Relaxed surfaces of Ba3Ti2O7 (Fmm2)

Miller indices refer to the conventional cell with roughly a = 21.3 Å, b = 5.7 Å, c = 5.7 Å. A slab's termination, or an adsorbate's site, needn't be the most stable one. Unless it was free, the lattice is the bulk crystal's, which may come from another functional.

A (100) slab (3 Ba, 7 O and 2 Ti atoms), relaxed in r2SCAN:
12
Lattice="4.0333 0 0 -0.012 4.0333 0 0 0 23.7064" pbc="T T F"
O 0.045 3.977 7.924
Ba 1.998 2.03 7.968
Ti 3.985 0.048 9.821
O 0.034 1.946 9.834
O 2.076 3.993 9.834
Ba 2.006 2.022 11.853
O 0.038 3.983 11.853
Ti 3.985 0.048 13.885
O 0.034 1.946 13.873
O 2.076 3.993 13.873
Ba 1.998 2.03 15.739
O 0.045 3.977 15.783
